Relaxed structures from a DFT study of the Pd3Si-terminated Fe2P-type Pd2Si(0001) / 7.4 Cl atoms per nm² / Pd3Si2-terminated Fe2P-type Pd2Si(0001) junction

They can include metastable forms and reference structures, such as a clean host or a free molecule. Learned potentials proposed many of the starting structures, and made any amorphous part.

The stack (Cl8Pd126Si63), relaxed in r2SCAN under constraints:
197
Lattice="11.2092 0 0 -5.6046 9.7074 0 0 0 39" pbc="T T F"
Si 7.473 0 6.5
Pd 1.868 0.689 6.5
Pd 5.267 1.274 6.5
Pd 9.679 1.274 6.5
Si 1.868 3.236 6.5
Pd 7.473 3.925 6.5
Pd -0.338 4.509 6.5
Pd 4.074 4.509 6.5
Si -3.736 6.472 6.5
Pd 1.868 7.16 6.5
Pd -1.531 7.745 6.5
Pd 5.267 7.745 6.5
Si 0 0 8.251
Si 3.736 0 8.251
Pd 7.473 1.713 8.251
Pd 0.385 2.379 8.251
Pd 3.352 2.379 8.251
Si -1.868 3.236 8.251
Si 5.605 3.236 8.251
Pd 1.868 4.949 8.251
Pd -2.253 5.615 8.251
Pd 5.989 5.615 8.251
Si 0 6.472 8.251
Si 3.736 6.472 8.251
Pd -3.736 8.185 8.251
Pd 0.385 8.851 8.251
Pd 3.352 8.851 8.251
Si 7.473 0 10.001
Pd 1.868 0.689 10.001
Pd 5.267 1.274 10.001
Pd 9.679 1.274 10.001
Si 1.868 3.236 10.001
Pd 7.473 3.925 10.001
Pd -0.338 4.509 10.001
Pd 4.074 4.509 10.001
Si -3.736 6.472 10.001
Pd 1.868 7.16 10.001
Pd -1.531 7.745 10.001
Pd 5.267 7.745 10.001
Si -0.001 0.004 11.72
Si 3.738 0 11.738
Si -1.862 3.238 11.722
Si 5.606 3.231 11.731
Pd 5.989 5.607 11.728
Si -0.001 6.474 11.749
Si 3.736 6.469 11.727
Pd 7.476 1.717 11.752
Pd 0.398 2.386 11.765
Pd 3.359 2.391 11.759
Pd 1.882 4.95 11.764
Pd -2.271 5.607 11.76
Pd -3.756 8.176 11.763
Pd 3.351 8.847 11.757
Pd 0.39 8.857 11.764
Si 7.494 0.015 13.501
Pd 1.933 0.685 13.493
Pd 5.288 1.3 13.511
Pd 9.677 1.277 13.453
Si 1.9 3.252 13.497
Pd 7.412 3.928 13.52
Pd 4.127 4.53 13.532
Pd -0.327 4.559 13.49
Si 7.431 6.442 13.497
Pd 1.873 7.163 13.516
Pd -1.541 7.748 13.464
Pd 5.233 7.664 13.504
Si -1.877 3.338 15.139
Si -5.533 9.665 15.081
Si 3.729 0.037 15.232
Pd 0.306 2.332 15.17
Si 0.016 6.45 15.25
Si 3.754 6.522 15.221
Pd -3.742 8.131 15.246
Pd 0.355 8.843 15.205
Pd 7.591 1.713 15.292
Pd 3.376 2.45 15.272
Si 5.68 3.212 15.273
Pd 1.925 4.918 15.269
Pd -2.299 5.679 15.261
Pd 3.428 8.94 15.275
Pd 5.977 5.597 15.372
Pd 1.865 0.729 16.82
Pd -0.331 4.47 16.82
Pd 1.942 7.221 16.815
Pd 5.358 1.303 16.865
Si 1.766 3.171 16.927
Pd -1.558 7.781 16.932
Pd 7.563 3.987 17.002
Pd 5.351 7.744 17.01
Si 1.812 9.663 16.968
Si -3.719 6.51 17.249
Cl 0.171 0.109 18.606
Cl 3.827 0.126 18.638
Cl 3.715 6.609 18.601
Cl 5.84 3.168 18.68
Cl -1.704 3.295 18.688
Cl 0.314 6.597 18.663
Cl 2.319 3.502 18.931
Cl 7.968 0.271 18.977
Pd -2.232 5.842 18.977
Pd -4.109 7.789 19.447
Pd 7.236 5.535 21.075
Pd 0.141 6.278 21.124
Pd 3.307 6.289 21.115
Si -2.201 7.149 21.085
Pd -2.388 9.567 21.109
Pd 5.721 3.01 21.193
Pd -5.428 9.598 21.209
Pd 1.726 2.552 21.296
Pd 8.908 3.059 21.278
Si 5.553 7.194 21.305
Pd 1.712 8.99 21.337
Si 5.409 0.65 21.7
Si -0.175 4.018 21.709
Si 3.648 4.001 21.713
Si 9.208 0.71 21.851
Si 1.707 7.161 22.834
Si 1.747 0.691 22.877
Si 7.301 3.984 22.878
Pd -1.808 5.421 22.926
Pd -3.826 7.873 22.933
Pd -0.632 8.287 22.902
Pd 7.265 1.501 23.027
Pd -0.402 2.02 23.045
Pd 3.896 1.958 23.02
Pd 1.738 4.73 23.001
Pd 5.202 5.373 22.972
Pd 4.007 8.308 22.952
Pd 1.699 8.899 24.649
Pd 5.818 3.154 24.738
Pd 8.818 3.151 24.71
Pd 0.243 6.346 24.735
Pd -5.356 9.575 24.717
Pd -2.41 9.579 24.744
Si 5.447 0.731 24.803
Si 9.184 0.73 24.782
Pd 1.74 2.45 24.767
Pd 7.317 5.672 24.761
Pd 3.187 6.352 24.763
Si -2.024 7.2 24.808
Si 5.461 7.206 24.839
Si -0.139 3.978 24.851
Si 3.58 3.989 24.878
Si 1.711 0.728 26.49
Pd 7.328 1.42 26.469
Pd -0.5 1.995 26.496
Pd 3.937 1.992 26.513
Si 7.329 3.964 26.488
Pd 1.707 4.674 26.522
Pd -1.68 5.249 26.503
Pd 5.123 5.259 26.519
Si 1.709 7.235 26.481
Pd -3.885 7.898 26.501
Pd -0.478 8.489 26.492
Pd 3.901 8.51 26.485
Si 5.454 0.739 28.249
Si 9.19 0.739 28.249
Pd 1.717 2.452 28.249
Pd 5.838 3.118 28.249
Pd 8.805 3.118 28.249
Si -0.151 3.975 28.249
Si 3.586 3.975 28.249
Pd 7.322 5.688 28.249
Pd 0.234 6.354 28.249
Pd 3.201 6.354 28.249
Si -2.019 7.211 28.249
Si 5.454 7.211 28.249
Pd 1.717 8.924 28.249
Pd -5.371 9.59 28.249
Pd -2.404 9.59 28.249
Si 1.717 0.739 30
Pd 7.322 1.428 30
Pd -0.488 2.013 30
Pd 3.923 2.013 30
Si 7.322 3.975 30
Pd 1.717 4.664 30
Pd -1.681 5.248 30
Pd 5.116 5.248 30
Si 1.717 7.211 30
Pd -3.887 7.9 30
Pd -0.488 8.484 30
Pd 3.923 8.484 30
Si 5.454 0.739 31.75
Si 9.19 0.739 31.75
Pd 1.717 2.452 31.75
Pd 5.838 3.118 31.75
Pd 8.805 3.118 31.75
Si -0.151 3.975 31.75
Si 3.586 3.975 31.75
Pd 7.322 5.688 31.75
Pd 0.234 6.354 31.75
Pd 3.201 6.354 31.75
Si -2.019 7.211 31.75
Si 5.454 7.211 31.75
Pd 1.717 8.924 31.75
Pd -5.371 9.59 31.75
Pd -2.404 9.59 31.75

The stack (Cl8Pd126Si63), relaxed in r2SCAN under constraints:
197
Lattice="11.2092 0 0 -5.6046 9.7074 0 0 0 39" pbc="T T F"
Si 7.473 0 6.5
Pd 1.868 0.689 6.5
Pd 5.267 1.274 6.5
Pd 9.679 1.274 6.5
Si 1.868 3.236 6.5
Pd 7.473 3.925 6.5
Pd -0.338 4.509 6.5
Pd 4.074 4.509 6.5
Si -3.736 6.472 6.5
Pd 1.868 7.16 6.5
Pd -1.531 7.745 6.5
Pd 5.267 7.745 6.5
Si 0 0 8.251
Si 3.736 0 8.251
Pd 7.473 1.713 8.251
Pd 0.385 2.379 8.251
Pd 3.352 2.379 8.251
Si -1.868 3.236 8.251
Si 5.605 3.236 8.251
Pd 1.868 4.949 8.251
Pd -2.253 5.615 8.251
Pd 5.989 5.615 8.251
Si 0 6.472 8.251
Si 3.736 6.472 8.251
Pd -3.736 8.185 8.251
Pd 0.385 8.851 8.251
Pd 3.352 8.851 8.251
Si 7.473 0 10.001
Pd 1.868 0.689 10.001
Pd 5.267 1.274 10.001
Pd 9.679 1.274 10.001
Si 1.868 3.236 10.001
Pd 7.473 3.925 10.001
Pd -0.338 4.509 10.001
Pd 4.074 4.509 10.001
Si -3.736 6.472 10.001
Pd 1.868 7.16 10.001
Pd -1.531 7.745 10.001
Pd 5.267 7.745 10.001
Si 3.738 0.006 11.727
Pd 3.351 2.379 11.742
Si -1.859 3.236 11.74
Si 5.608 3.232 11.723
Pd -2.25 5.62 11.735
Si 3.734 6.475 11.739
Pd -3.726 8.181 11.749
Si 5.6 9.704 11.734
Pd 7.471 1.719 11.753
Pd 0.395 2.374 11.757
Pd 1.868 4.945 11.774
Pd 5.995 5.604 11.756
Si 0.006 6.478 11.753
Pd 0.374 8.868 11.754
Pd 3.336 8.857 11.758
Pd 5.274 7.747 13.446
Si 7.445 0.025 13.5
Pd 1.898 0.672 13.493
Pd 5.271 1.312 13.505
Pd 9.664 1.29 13.484
Si 1.885 3.212 13.489
Pd 7.529 3.932 13.51
Pd -0.388 4.496 13.496
Pd 4.091 4.486 13.496
Si -3.717 6.467 13.474
Pd 1.818 7.183 13.49
Pd -1.515 7.725 13.503
Pd 0.39 2.359 15.216
Si 5.625 3.304 15.169
Pd 1.851 4.953 15.191
Pd 6.012 5.663 15.246
Si 3.731 6.453 15.196
Pd 3.397 8.828 15.192
Si -5.585 9.701 15.228
Si -1.934 9.655 15.22
Pd 7.429 1.719 15.288
Pd 3.413 2.332 15.275
Si 9.328 3.252 15.282
Pd -2.296 5.661 15.296
Si -0.029 6.515 15.288
Pd -3.771 8.137 15.25
Pd 0.343 8.931 15.289
Pd 1.851 7.219 16.847
Pd 1.835 0.704 16.898
Pd 9.635 1.231 16.898
Si 1.867 3.257 16.947
Pd 7.43 3.981 16.948
Pd -0.321 4.495 16.856
Pd 4.015 4.543 16.853
Pd 5.329 7.722 16.992
Pd -1.647 7.786 16.987
Si 1.939 9.672 16.965
Si 7.448 6.502 17.214
Cl 5.491 3.491 18.638
Cl 3.394 0.002 18.735
Cl 11.093 0.12 18.718
Cl 9.267 3.236 18.678
Cl -0.012 6.626 18.663
Cl 3.553 6.69 18.677
Cl 6.753 0.383 18.87
Cl 1.77 3.237 19.086
Pd 7.203 5.501 19.44
Pd 0.016 6.939 21.134
Pd 3.176 6.946 21.143
Pd -4.016 7.688 21.066
Pd 8.733 3.637 21.156
Pd 5.695 3.677 21.19
Si -2.284 6.054 21.176
Pd 0.001 0.502 21.25
Pd 3.213 0.484 21.253
Pd 7.216 0.968 21.31
Si 5.482 6.074 21.297
Pd 1.598 4.269 21.417
Si -0.307 9.203 21.748
Si 3.504 9.229 21.677
Si 3.516 2.847 21.801
Si -0.297 2.856 21.825
Si 7.222 2.831 22.895
Si 1.596 6.1 22.877
Si -4 9.239 22.882
Pd 1.617 2.012 23.042
Pd -0.743 4.95 22.955
Pd 3.925 4.945 22.963
Pd 7.268 5.351 22.963
Pd -1.912 7.814 22.956
Pd 5.091 7.875 22.97
Pd 1.621 8.513 23.026
Pd 5.072 1.529 23.051
Pd 9.353 1.522 23.058
Pd 0.111 0.376 24.747
Pd 3.108 0.363 24.736
Pd 5.739 3.66 24.743
Pd 1.598 4.33 24.662
Pd 7.209 1.079 24.793
Si -0.263 2.79 24.819
Si 3.474 2.792 24.797
Pd 8.688 3.644 24.763
Si -2.144 6.03 24.846
Si 5.345 6.034 24.849
Pd 0.13 6.893 24.772
Pd 3.076 6.886 24.781
Pd -4.011 7.562 24.778
Si -0.253 9.254 24.894
Si 3.469 9.252 24.883
Pd 4.984 1.539 26.52
Pd 9.429 1.527 26.531
Pd 1.614 2.105 26.486
Si 7.206 2.8 26.511
Pd -0.585 4.738 26.508
Pd 3.79 4.723 26.506
Pd 7.21 5.335 26.521
Si 1.603 5.995 26.501
Pd -1.802 7.973 26.531
Pd 5.006 7.983 26.536
Pd 1.605 8.562 26.545
Si -3.997 9.271 26.508
Pd 0.121 0.408 28.269
Pd 3.088 0.408 28.269
Pd 7.209 1.074 28.269
Si -0.264 2.787 28.269
Si 3.472 2.787 28.269
Pd 5.725 3.644 28.269
Pd 8.692 3.644 28.269
Pd 1.604 4.31 28.269
Si -2.132 6.023 28.269
Si 5.341 6.023 28.269
Pd 0.121 6.879 28.269
Pd 3.088 6.879 28.269
Pd -4 7.546 28.269
Si -0.264 9.259 28.269
Si 3.472 9.259 28.269
Pd 5.003 1.514 30.019
Pd 9.415 1.514 30.019
Pd 1.604 2.098 30.019
Si 7.209 2.787 30.019
Pd -0.602 4.749 30.019
Pd 3.81 4.749 30.019
Pd 7.209 5.334 30.019
Si 1.604 6.023 30.019
Pd -1.795 7.985 30.019
Pd 5.003 7.985 30.019
Pd 1.604 8.57 30.019
Si -4 9.259 30.019
Pd 0.121 0.408 31.77
Pd 3.088 0.408 31.77
Pd 7.209 1.074 31.77
Si -0.264 2.787 31.77
Si 3.472 2.787 31.77
Pd 5.725 3.644 31.77
Pd 8.692 3.644 31.77
Pd 1.604 4.31 31.77
Si -2.132 6.023 31.77
Si 5.341 6.023 31.77
Pd 0.121 6.879 31.77
Pd 3.088 6.879 31.77
Pd -4 7.546 31.77
Si -0.264 9.259 31.77
Si 3.472 9.259 31.77

The stack (Cl8Pd126Si63), relaxed in r2SCAN under constraints:
197
Lattice="11.2092 0 0 -5.6046 9.7074 0 0 0 39" pbc="T T F"
Si 7.473 0 6.5
Pd 1.868 0.689 6.5
Pd 5.267 1.274 6.5
Pd 9.679 1.274 6.5
Si 1.868 3.236 6.5
Pd 7.473 3.925 6.5
Pd -0.338 4.509 6.5
Pd 4.074 4.509 6.5
Si -3.736 6.472 6.5
Pd 1.868 7.16 6.5
Pd -1.531 7.745 6.5
Pd 5.267 7.745 6.5
Si 0 0 8.251
Si 3.736 0 8.251
Pd 7.473 1.713 8.251
Pd 0.385 2.379 8.251
Pd 3.352 2.379 8.251
Si -1.868 3.236 8.251
Si 5.605 3.236 8.251
Pd 1.868 4.949 8.251
Pd -2.253 5.615 8.251
Pd 5.989 5.615 8.251
Si 0 6.472 8.251
Si 3.736 6.472 8.251
Pd -3.736 8.185 8.251
Pd 0.385 8.851 8.251
Pd 3.352 8.851 8.251
Si 7.473 0 10.001
Pd 1.868 0.689 10.001
Pd 5.267 1.274 10.001
Pd 9.679 1.274 10.001
Si 1.868 3.236 10.001
Pd 7.473 3.925 10.001
Pd -0.338 4.509 10.001
Pd 4.074 4.509 10.001
Si -3.736 6.472 10.001
Pd 1.868 7.16 10.001
Pd -1.531 7.745 10.001
Pd 5.267 7.745 10.001
Si 0.001 0 11.739
Si -1.865 3.247 11.744
Si 5.609 3.236 11.731
Pd 1.887 4.956 11.75
Pd 5.996 5.611 11.747
Si -0.001 6.474 11.742
Si 3.75 6.471 11.731
Pd 0.381 8.85 11.748
Si -1.873 9.701 11.747
Pd 7.47 1.717 11.757
Pd 0.389 2.389 11.772
Pd 3.361 2.382 11.753
Pd -2.264 5.626 11.754
Pd -3.744 8.171 11.752
Pd 3.347 8.839 11.756
Pd 1.911 0.658 13.485
Pd 5.262 1.255 13.499
Pd 9.667 1.251 13.453
Si 1.905 3.26 13.47
Pd 7.481 3.947 13.505
Pd 4.109 4.515 13.515
Pd -0.321 4.603 13.483
Si 7.463 6.467 13.512
Pd 1.837 7.159 13.503
Pd 5.271 7.708 13.501
Pd -1.542 7.769 13.506
Si 1.859 9.699 13.49
Pd 0.357 2.382 15.113
Pd 7.511 1.75 15.241
Si 5.619 3.204 15.186
Si -1.867 3.294 15.203
Si 3.738 6.488 15.202
Pd 3.394 8.849 15.239
Si -5.576 9.693 15.194
Si 3.723 0.012 15.308
Pd 3.349 2.426 15.253
Pd 1.926 4.921 15.26
Pd 5.971 5.583 15.324
Pd -2.279 5.656 15.295
Si 0.021 6.461 15.311
Pd -3.751 8.141 15.293
Pd 0.377 8.849 15.259
Pd 1.831 0.757 16.848
Pd 5.313 1.304 16.875
Pd 9.702 1.265 16.868
Si 1.798 3.19 16.935
Pd -0.288 4.461 16.859
Pd 1.906 7.186 16.885
Si 7.501 0.012 16.973
Pd 7.518 4.016 17.021
Pd -1.584 7.742 17.006
Pd 5.347 7.69 17.019
Si -3.695 6.493 17.207
Cl 0.094 0.147 18.644
Cl -1.655 3.186 18.649
Cl 5.786 3.215 18.636
Cl 3.878 0.006 18.738
Cl 0.066 6.558 18.734
Cl 3.781 6.652 18.654
Cl 2.483 3.61 18.872
Cl 7.468 0.028 19.103
Pd 6.567 5.885 19.361
Pd -2.726 6.975 21.032
Pd 0.236 0.391 21.136
Pd -1.34 3.132 21.142
Pd 5.764 3.658 21.167
Si 7.939 4.684 21.227
Pd 4.247 6.278 21.163
Si 6.224 7.654 21.206
Pd 0.271 6.852 21.255
Pd -1.335 9.633 21.259
Pd 8.336 0.418 21.449
Pd 2.659 3.611 21.363
Si 2.368 1.233 21.73
Si 0.455 4.555 21.743
Si 6.157 1.367 21.841
Si 2.46 7.771 21.827
Si 9.929 1.338 22.881
Si 4.302 4.565 22.9
Si -1.378 7.757 22.869
Pd -3.637 8.86 22.949
Pd 0.8 2.538 23.046
Pd 7.762 2.799 22.957
Pd -1.551 5.251 22.955
Pd 6.47 5.826 22.967
Pd 4.503 8.439 22.956
Pd 4.231 2.053 23.07
Pd 2.098 5.767 23.068
Pd 0.773 8.998 23.056
Pd 8.392 0.453 24.663
Pd 0.099 6.876 24.743
Pd -1.401 9.474 24.743
Pd 0.134 0.45 24.782
Si 6.119 1.298 24.815
Pd -1.341 3.011 24.783
Pd 2.773 3.683 24.801
Pd 5.741 3.692 24.76
Pd 4.268 6.247 24.765
Pd -2.821 6.924 24.782
Si 2.385 7.771 24.811
Si 2.374 1.302 24.893
Si 0.513 4.525 24.902
Si 7.992 4.548 24.853
Si 6.134 7.766 24.856
Si 9.829 1.284 26.506
Pd 4.274 1.982 26.529
Pd 7.641 2.543 26.514
Si 4.263 4.541 26.518
Pd -1.364 5.225 26.541
Pd 2.053 5.835 26.53
Pd 6.462 5.805 26.529
Si -1.344 7.777 26.513
Pd 4.221 8.467 26.515
Pd -3.563 9.037 26.541
Pd 0.858 9.044 26.487
Pd 0.844 2.564 26.55
Pd 0.129 0.442 28.275
Pd 8.372 0.442 28.275
Si 2.382 1.298 28.275
Si 6.119 1.298 28.275
Pd -1.354 3.011 28.275
Pd 2.767 3.678 28.275
Pd 5.734 3.678 28.275
Si 0.514 4.534 28.275
Si 7.987 4.534 28.275
Pd 4.25 6.247 28.275
Pd -2.838 6.914 28.275
Pd 0.129 6.914 28.275
Si 2.382 7.77 28.275
Si 6.119 7.77 28.275
Pd -1.354 9.483 28.275
Si 9.855 1.298 30.026
Pd 4.25 1.987 30.026
Pd 0.852 2.572 30.026
Pd 7.649 2.572 30.026
Si 4.25 4.534 30.026
Pd -1.354 5.223 30.026
Pd 2.045 5.808 30.026
Pd 6.456 5.808 30.026
Si -1.354 7.77 30.026
Pd 4.25 8.459 30.026
Pd -3.56 9.044 30.026
Pd 0.852 9.044 30.026
Pd 0.129 0.442 31.776
Pd 8.372 0.442 31.776
Si 2.382 1.298 31.776
Si 6.119 1.298 31.776
Pd -1.354 3.011 31.776
Pd 2.767 3.678 31.776
Pd 5.734 3.678 31.776
Si 0.514 4.534 31.776
Si 7.987 4.534 31.776
Pd 4.25 6.247 31.776
Pd -2.838 6.914 31.776
Pd 0.129 6.914 31.776
Si 2.382 7.77 31.776
Si 6.119 7.77 31.776
Pd -1.354 9.483 31.776

The stack (Cl8Pd128Si64), relaxed in r2SCAN under constraints:
200
Lattice="11.2092 0 0 -5.6046 9.7074 0 0 0 39" pbc="T T F"
Si 7.473 0 6.5
Pd 1.868 0.689 6.5
Pd 5.267 1.274 6.5
Pd 9.679 1.274 6.5
Si 1.868 3.236 6.5
Pd 7.473 3.925 6.5
Pd -0.338 4.509 6.5
Pd 4.074 4.509 6.5
Si -3.736 6.472 6.5
Pd 1.868 7.16 6.5
Pd -1.531 7.745 6.5
Pd 5.267 7.745 6.5
Si 0 0 8.251
Si 3.736 0 8.251
Pd 7.473 1.713 8.251
Pd 0.385 2.379 8.251
Pd 3.352 2.379 8.251
Si -1.868 3.236 8.251
Si 5.605 3.236 8.251
Pd 1.868 4.949 8.251
Pd -2.253 5.615 8.251
Pd 5.989 5.615 8.251
Si 0 6.472 8.251
Si 3.736 6.472 8.251
Pd -3.736 8.185 8.251
Pd 0.385 8.851 8.251
Pd 3.352 8.851 8.251
Si 7.473 0 10.001
Pd 1.868 0.689 10.001
Pd 5.267 1.274 10.001
Pd 9.679 1.274 10.001
Si 1.868 3.236 10.001
Pd 7.473 3.925 10.001
Pd -0.338 4.509 10.001
Pd 4.074 4.509 10.001
Si -3.736 6.472 10.001
Pd 1.868 7.16 10.001
Pd -1.531 7.745 10.001
Pd 5.267 7.745 10.001
Si 3.737 0.013 11.737
Pd 7.458 1.728 11.721
Si -1.851 3.235 11.707
Si 5.594 3.241 11.744
Pd -2.243 5.619 11.744
Si 3.73 6.476 11.737
Si 5.604 9.688 11.746
Pd 0.415 2.347 11.75
Pd 3.345 2.403 11.764
Pd 1.867 4.943 11.772
Pd 5.985 5.603 11.758
Si 0.007 6.474 11.779
Pd -3.738 8.173 11.752
Pd 0.383 8.858 11.756
Pd 3.347 8.86 11.769
Si 7.433 0.061 13.478
Pd 1.939 0.642 13.516
Pd 5.255 1.326 13.481
Pd 9.629 1.364 13.455
Si 1.872 3.22 13.522
Pd 7.491 3.936 13.493
Pd -0.365 4.428 13.477
Si -3.727 6.454 13.494
Pd 1.858 7.164 13.516
Pd 5.257 7.696 13.492
Pd -1.533 7.764 13.481
Pd 4.047 4.575 13.571
Pd 3.361 8.949 15.139
Pd 0.394 2.266 15.234
Si 9.337 3.194 15.185
Si 5.596 3.339 15.24
Pd -2.177 5.631 15.218
Si -5.569 9.644 15.206
Pd 7.362 1.75 15.279
Pd 3.408 2.351 15.27
Pd 1.756 4.93 15.294
Pd 6.066 5.654 15.339
Si 3.707 6.478 15.265
Si 0.018 6.564 15.278
Pd -3.749 8.1 15.304
Pd 0.344 8.947 15.25
Si -1.931 9.668 15.27
Pd 1.913 7.29 16.843
Pd 1.897 0.705 16.935
Pd 3.989 4.554 16.856
Pd 5.097 7.823 16.859
Si 7.481 0.019 16.96
Si 1.862 3.177 17.003
Pd 7.67 3.965 17.012
Pd -0.503 4.112 17.032
Pd -1.562 7.76 16.975
Pd 9.425 1.465 17.065
Si -3.555 6.368 17.143
Cl 6.315 0.362 18.725
Si 9.178 3.176 18.721
Cl 10.887 0.271 18.823
Cl 3.343 6.585 18.848
Cl 4.998 3.474 18.861
Cl 0.083 6.858 18.889
Cl 6.521 7.045 18.901
Cl -2.407 9.544 18.884
Pd -1.945 5.559 18.951
Cl 1.602 3.56 19.116
Pd 8.373 1.17 19.912
Pd 7.175 4.051 19.858
Pd -1.83 3.285 21.236
Pd -0.557 7.028 21.336
Pd 10.681 0.562 21.422
Si -2.493 5.558 21.439
Pd 3.396 6.508 21.373
Pd 6.49 6.481 21.434
Pd 4.958 3.798 21.457
Pd -2.187 9.705 21.458
Pd 0.88 9.65 21.456
Si 6.968 2.375 21.587
Pd 1.005 3.267 21.58
Si 3.133 8.877 21.682
Si 3.186 2.308 21.981
Si 1.25 5.604 21.997
Si -4.321 8.773 22.013
Pd 8.402 1.196 23.146
Si -0.599 2.36 23.127
Pd 7.29 4.31 23.121
Si 5.008 5.586 23.087
Si -0.6 8.772 23.099
Pd 5.153 1.622 23.203
Pd -0.762 4.913 23.201
Pd -2.678 7.388 23.15
Pd 1.638 7.623 23.241
Pd 4.896 8.096 23.205
Pd 1.563 1.081 23.283
Pd 2.883 4.356 23.27
Pd 5.068 3.877 24.945
Pd 6.499 6.438 24.914
Pd -2.058 9.65 24.914
Pd 10.588 0.632 24.961
Si 3.173 2.348 25.024
Si 6.91 2.343 25.045
Pd 0.887 3.233 24.958
Pd 9.152 3.191 24.982
Pd 3.551 6.434 25.009
Pd -0.555 7.114 24.982
Si -4.328 8.811 25.024
Pd 0.901 9.669 24.985
Si -2.451 5.581 25.051
Si 1.292 5.592 25.075
Si 3.145 8.815 25.101
Pd 1.631 1.071 26.709
Pd 8.418 1.087 26.747
Pd 5.006 1.656 26.72
Si -0.569 2.344 26.719
Pd 2.843 4.281 26.731
Pd 7.243 4.325 26.728
Pd -0.585 4.892 26.74
Si 5.049 5.574 26.715
Pd -2.792 7.549 26.716
Pd 5.057 8.127 26.733
Si -0.593 8.826 26.718
Pd 1.625 7.549 26.754
Pd 10.633 0.633 28.48
Si 3.161 2.346 28.48
Si 6.897 2.346 28.48
Pd 0.908 3.202 28.48
Pd 9.15 3.202 28.48
Pd 5.029 3.869 28.48
Si -2.444 5.582 28.48
Si 1.292 5.582 28.48
Pd 3.545 6.438 28.48
Pd 6.512 6.438 28.48
Pd -0.576 7.105 28.48
Si -4.312 8.818 28.48
Si 3.161 8.818 28.48
Pd -2.059 9.674 28.48
Pd 0.908 9.674 28.48
Pd 1.63 1.072 30.23
Pd 8.428 1.072 30.23
Pd 5.029 1.657 30.23
Si -0.576 2.346 30.23
Pd 2.823 4.308 30.23
Pd 7.234 4.308 30.23
Pd -0.576 4.893 30.23
Si 5.029 5.582 30.23
Pd -2.782 7.544 30.23
Pd 1.63 7.544 30.23
Pd 5.029 8.129 30.23
Si -0.576 8.818 30.23
Pd 10.633 0.633 31.981
Si 3.161 2.346 31.981
Si 6.897 2.346 31.981
Pd 0.908 3.202 31.981
Pd 9.15 3.202 31.981
Pd 5.029 3.869 31.981
Si -2.444 5.582 31.981
Si 1.292 5.582 31.981
Pd 3.545 6.438 31.981
Pd 6.512 6.438 31.981
Pd -0.576 7.105 31.981
Si -4.312 8.818 31.981
Si 3.161 8.818 31.981
Pd -2.059 9.674 31.981
Pd 0.908 9.674 31.981
